Relaxed structures: P212121 Ag2SiO3(001) on Fm-3m RbCl(100)

2 cells of Ag2SiO3(001) on 3 of RbCl(100), with [100] along [011]; the film is strained by +1.8% and −0.7% in the plane and −0.9% along its normal. The learned potential PET-MAD placed the film on the substrate, for up to three pairs of terminations. DFT then relaxed up to 6 Å on each side of the interface, with the rest of the substrate held and the rest of the film rigid, and the same atoms of each slab alone.

The interface (40 Ag, 18 Cl, 60 O, 18 Rb and 20 Si atoms), relaxed in r2SCAN+rVV10:
156
Lattice="4.634 0 0 0 13.902 0 0 0 57.6" pbc="T T F"
Cl 4.629 0.005 7.063
Rb 2.314 2.321 7.066
Cl 4.629 4.639 7.063
Rb 2.314 6.955 7.066
Cl 4.629 9.273 7.063
Rb 2.314 11.589 7.066
Rb 0.008 0.008 10.323
Cl 2.32 2.325 10.313
Rb 0.008 4.642 10.323
Cl 2.32 6.958 10.313
Rb 0.008 9.276 10.323
Cl 2.32 11.592 10.313
Cl 0 0 13.608
Rb 2.317 2.317 13.608
Cl 0 4.634 13.608
Rb 2.317 6.951 13.608
Cl 0 9.268 13.608
Rb 2.317 11.585 13.608
Rb 0 0 16.884
Cl 2.317 2.317 16.884
Rb 0 4.634 16.884
Cl 2.317 6.951 16.884
Rb 0 9.268 16.884
Cl 2.317 11.585 16.884
Rb 2.323 2.296 20.123
Cl 0.006 4.647 20.088
Rb 2.321 7.019 20.067
Cl 0.006 0.034 20.258
Cl 0.003 9.268 20.25
Rb 2.321 11.584 20.306
Rb 0.014 4.709 23.21
Cl 2.354 6.902 23.265
Cl 2.353 2.563 23.412
Cl 2.312 11.567 23.59
Rb 0.008 13.885 23.71
Rb 4.625 9.274 23.849
Ag 2.221 5.895 25.573
Ag 2.069 2.895 25.914
O 0.282 1.511 25.958
O 0.143 6.822 25.955
O 3.661 9.233 26.743
Ag 4.418 4.699 26.846
Si 4.223 7.783 27.141
Si 4.249 1.414 27.39
Ag 4.555 10.963 27.447
O 3.062 0.279 27.517
O 2.987 6.843 27.707
O 3.592 2.879 27.782
O 1.294 12.299 28.251
O 0.706 7.968 28.367
O 0.726 1.011 28.564
Si 1.9 13.748 28.587
O 1.054 5.352 28.719
Si 1.772 6.776 28.796
Ag 2.21 10.199 28.932
Ag 2.039 3.253 29.241
O 2.543 13.74 30.099
O 2.477 7.094 30.223
Ag 3.923 5.176 30.294
Ag 4.004 12.056 30.252
Ag 3.841 8.709 30.7
Ag 3.792 1.612 30.775
O 0.599 3.343 30.905
O 0.672 10.327 30.853
Ag 1.11 6.708 31.833
Ag 1.11 13.659 31.833
Si 1.313 3.29 32.358
Si 1.313 10.241 32.358
O 2.453 4.483 32.483
O 2.453 11.434 32.483
O 1.994 1.873 32.63
O 1.994 8.824 32.63
O 4.307 6.212 33.333
O 4.307 13.163 33.333
O 0.136 3.602 33.477
O 0.136 10.553 33.477
Si 3.629 4.794 33.603
Si 3.629 11.745 33.603
Ag 3.423 1.371 34.136
Ag 3.423 8.322 34.136
O 2.935 4.698 35.074
O 2.935 11.649 35.074
Ag 1.471 6.421 35.171
Ag 1.471 13.372 35.171
Ag 1.659 2.948 35.728
Ag 1.659 9.899 35.728
O 0.195 1.219 35.82
O 0.195 8.17 35.82
Ag 4.337 4.846 36.762
Ag 4.337 11.797 36.762
Si 4.136 1.315 37.292
Si 4.136 8.266 37.292
O 2.996 0.122 37.422
O 2.996 7.073 37.422
O 3.454 2.732 37.559
O 3.454 9.683 37.559
O 1.137 5.347 38.267
O 1.137 12.298 38.267
O 0.678 1.008 38.412
O 0.678 7.959 38.412
Si 1.817 6.764 38.539
Si 1.817 13.715 38.539
Ag 2.022 3.233 39.064
Ag 2.022 10.184 39.064
O 2.509 6.858 40.01
O 2.509 13.809 40.01
Ag 3.98 5.133 40.092
Ag 3.98 12.084 40.092
Ag 3.782 1.661 40.669
Ag 3.782 8.611 40.669
O 0.62 3.383 40.75
O 0.62 10.334 40.75
Ag 1.11 6.708 41.696
Ag 1.11 13.659 41.696
Si 1.313 3.29 42.221
Si 1.313 10.241 42.221
O 2.453 4.483 42.346
O 2.453 11.434 42.346
O 1.994 1.873 42.493
O 1.994 8.824 42.493
O 4.307 6.212 43.196
O 4.307 13.163 43.196
O 0.136 3.602 43.34
O 0.136 10.553 43.34
Si 3.629 4.794 43.466
Si 3.629 11.745 43.466
Ag 3.423 1.371 43.999
Ag 3.423 8.322 43.999
O 2.929 4.716 44.927
O 2.929 11.667 44.927
Ag 1.526 6.416 45.131
Ag 1.526 13.367 45.131
Ag 1.558 2.889 45.502
Ag 1.558 9.839 45.502
O 0.105 1.036 45.736
O 0.105 7.987 45.736
Ag 4.307 4.983 46.69
Ag 4.307 11.934 46.69
Si 4.11 1.344 47.215
O 3.413 2.773 47.194
Si 4.11 8.295 47.215
O 3.413 9.724 47.194
O 3.011 0.186 47.64
O 3.011 7.137 47.64
Ag 2.001 3.958 48.136
Ag 2.001 10.909 48.136
O 0.709 1.334 48.299
O 0.709 8.285 48.299
O 0.886 5.678 48.434
O 0.886 12.629 48.434
Si 1.735 0.09 48.693
Si 1.735 7.041 48.693
O 2.135 0.224 50.241
O 2.135 7.175 50.241
Ag 4.302 0.056 50.52
Ag 4.302 7.007 50.52

The strained slab of P212121 Ag2SiO3(001) alone (40 Ag, 60 O and 20 Si atoms), relaxed in r2SCAN+rVV10:
120
Lattice="4.634 0 0 0 13.902 0 0 0 38.4" pbc="T T F"
Ag 2.074 5.927 6.781
O 0.243 1.761 7.02
O 0.056 6.881 7.022
Ag 1.989 2.958 7.328
Ag 4.346 4.754 7.945
O 3.541 9.273 8.042
Si 4.184 7.821 8.262
Si 4.276 1.495 8.473
O 3.106 0.349 8.579
Ag 4.576 10.994 8.576
O 2.995 6.818 8.837
O 3.632 2.94 8.98
O 1.378 12.319 9.277
O 0.713 7.96 9.448
O 0.774 1.035 9.597
Si 1.947 13.77 9.638
O 1.037 5.35 9.812
Si 1.76 6.771 9.906
Ag 2.219 10.166 10.004
Ag 2.034 3.27 10.396
O 2.558 13.758 11.167
O 2.462 7.093 11.333
Ag 4.001 12.052 11.343
Ag 3.923 5.195 11.404
Ag 3.839 8.712 11.819
Ag 3.8 1.602 11.868
O 0.579 3.346 12.022
O 0.679 10.336 11.956
Ag 1.109 6.716 12.939
Ag 1.109 13.667 12.939
Si 1.311 3.298 13.464
Si 1.311 10.249 13.464
O 2.451 4.491 13.589
O 2.451 11.442 13.589
O 1.993 1.881 13.736
O 1.993 8.832 13.736
O 4.306 6.22 14.439
O 4.306 13.171 14.439
O 0.135 3.61 14.583
O 0.135 10.561 14.583
Si 3.627 4.802 14.709
Si 3.627 11.753 14.709
Ag 3.422 1.379 15.242
Ag 3.422 8.33 15.242
O 2.933 4.706 16.18
O 2.933 11.657 16.18
Ag 1.47 6.429 16.278
Ag 1.47 13.38 16.278
Ag 1.657 2.956 16.834
Ag 1.657 9.907 16.834
O 0.194 1.227 16.926
O 0.194 8.178 16.926
Ag 4.336 4.854 17.869
Ag 4.336 11.805 17.869
Si 4.135 1.323 18.398
Si 4.135 8.274 18.398
O 2.995 0.13 18.528
O 2.995 7.081 18.528
O 3.453 2.74 18.665
O 3.453 9.691 18.665
O 1.135 5.355 19.373
O 1.135 12.306 19.373
O 0.677 1.016 19.518
O 0.677 7.967 19.518
Si 1.816 6.772 19.645
Si 1.816 13.723 19.645
Ag 2.021 3.241 20.171
Ag 2.021 10.192 20.171
O 2.508 6.866 21.116
O 2.508 13.817 21.116
Ag 3.979 5.141 21.198
Ag 3.979 12.092 21.198
Ag 3.781 1.669 21.775
Ag 3.781 8.62 21.775
O 0.618 3.391 21.857
O 0.618 10.342 21.857
Ag 1.109 6.716 22.803
Ag 1.109 13.667 22.803
Si 1.311 3.298 23.328
Si 1.311 10.249 23.328
O 2.451 4.491 23.453
O 2.451 11.442 23.453
O 1.993 1.881 23.599
O 1.993 8.832 23.599
O 4.306 6.22 24.302
O 4.306 13.171 24.302
O 0.135 3.61 24.446
O 0.135 10.561 24.446
Si 3.627 4.802 24.572
Si 3.627 11.753 24.572
Ag 3.422 1.379 25.105
Ag 3.422 8.33 25.105
O 2.927 4.724 26.033
O 2.927 11.675 26.033
Ag 1.525 6.424 26.237
Ag 1.525 13.375 26.237
Ag 1.556 2.897 26.608
Ag 1.556 9.848 26.608
O 0.104 1.044 26.843
O 0.104 7.995 26.843
Ag 4.305 4.991 27.796
Ag 4.305 11.942 27.796
Si 4.109 1.352 28.322
O 3.412 2.781 28.3
Si 4.109 8.303 28.322
O 3.412 9.732 28.3
O 3.01 0.194 28.746
O 3.01 7.145 28.746
Ag 2 3.966 29.243
Ag 2 10.917 29.243
O 0.708 1.342 29.406
O 0.708 8.293 29.406
O 0.885 5.686 29.541
O 0.885 12.637 29.541
Si 1.733 0.098 29.8
Si 1.733 7.049 29.8
O 2.134 0.232 31.347
O 2.134 7.183 31.347
Ag 4.301 0.064 31.626
Ag 4.301 7.015 31.626
